Relaxed structures: Fd-3m Si(100) on R-3m KLaO2(10-14)

2 cells of Si(100) on 1 of KLaO2(10-14), with [011] along [1-210]; the film is strained by −2.3% and −3.6% in the plane and +2.6% along its normal. The learned potential PET-MAD placed the film on the substrate, for up to three pairs of terminations. DFT then relaxed up to 6 Å on each side of the interface, with the rest of the substrate held and the rest of the film rigid, and the same atoms of each slab alone.

The interface (H4K7La7O14Si34), relaxed in r2SCAN+rVV10:
66
Lattice="3.7033 0 0 0 7.5034 0 0 0 56" pbc="T T F"
K 0.004 4.115 7.471
La 3.703 0.26 7.631
O 1.85 6.309 7.566
O 1.851 1.926 7.816
O 0.002 0.546 9.966
La 1.849 2.17 10.172
K 1.853 5.883 10.233
O 3.702 3.742 10.412
O 1.852 2.35 12.647
K 0 0.192 12.842
La 0 3.944 12.842
O 1.852 5.538 13.037
O 0 4.178 15.282
K 1.852 2.02 15.477
La 1.852 5.772 15.477
O 0 7.366 15.673
O 1.852 6.005 17.917
La 0 0.096 18.113
K 0 3.848 18.113
O 1.852 1.69 18.308
O 3.7 0.346 20.526
La 1.85 1.923 20.738
K 1.863 5.644 20.73
O 0.001 3.49 20.977
K 0.076 7.413 23.217
O 1.745 1.962 23.282
O 1.75 5.425 23.384
La 0.042 3.742 23.468
Si 2.238 1.819 25.004
Si 2.223 5.585 25.076
Si 1.593 3.683 26.309
Si 1.585 7.472 26.273
Si 3.444 3.69 27.72
Si 3.44 7.466 27.694
Si 3.467 1.821 29.102
Si 3.467 5.583 29.086
Si 1.614 1.826 30.498
Si 1.614 5.578 30.498
Si 1.614 3.702 31.882
Si 1.614 7.454 31.882
Si 3.466 3.702 33.285
Si 3.466 7.454 33.285
Si 3.466 1.826 34.669
Si 3.466 5.578 34.669
Si 1.614 1.826 36.071
Si 1.614 5.578 36.071
Si 1.614 3.702 37.455
Si 1.614 7.454 37.455
Si 3.466 3.702 38.857
Si 3.466 7.454 38.857
Si 3.466 1.826 40.241
Si 3.466 5.578 40.241
Si 1.614 1.826 41.644
Si 1.614 5.578 41.644
Si 1.617 3.702 43.022
Si 1.617 7.454 43.022
Si 3.469 3.674 44.421
Si 3.469 7.426 44.421
Si 3.47 1.796 45.798
Si 3.47 5.548 45.798
Si 1.618 2.134 47.133
Si 1.618 5.886 47.133
H 1.613 3.606 47.329
H 1.613 7.358 47.329
H 1.623 1.611 48.522
H 1.623 5.362 48.522

The strained slab of Fd-3m Si(100) alone (H4Si34), relaxed in r2SCAN+rVV10:
38
Lattice="3.7033 0 0 0 7.5034 0 0 0 38.4" pbc="T T F"
Si 0.933 1.843 7.586
Si 0.938 5.595 7.572
Si 1.618 3.722 8.786
Si 1.618 7.468 8.786
Si 3.458 3.719 10.22
Si 3.458 7.471 10.22
Si 3.443 1.843 11.609
Si 3.443 5.595 11.609
Si 1.59 1.843 13.016
Si 1.59 5.595 13.016
Si 1.59 3.719 14.4
Si 1.59 7.471 14.4
Si 3.441 3.719 15.803
Si 3.441 7.47 15.803
Si 3.441 1.843 17.186
Si 3.441 5.595 17.186
Si 1.59 1.843 18.589
Si 1.59 5.595 18.589
Si 1.59 3.719 19.973
Si 1.59 7.471 19.973
Si 3.441 3.719 21.375
Si 3.441 7.47 21.375
Si 3.441 1.843 22.759
Si 3.441 5.595 22.759
Si 1.59 1.843 24.162
Si 1.59 5.595 24.162
Si 1.593 3.719 25.54
Si 1.593 7.471 25.54
Si 3.445 3.691 26.939
Si 3.445 7.442 26.939
Si 3.445 1.813 28.316
Si 3.445 5.564 28.316
Si 1.594 2.151 29.651
Si 1.594 5.902 29.651
H 1.589 3.623 29.847
H 1.589 7.375 29.847
H 1.598 1.627 31.039
H 1.598 5.379 31.039
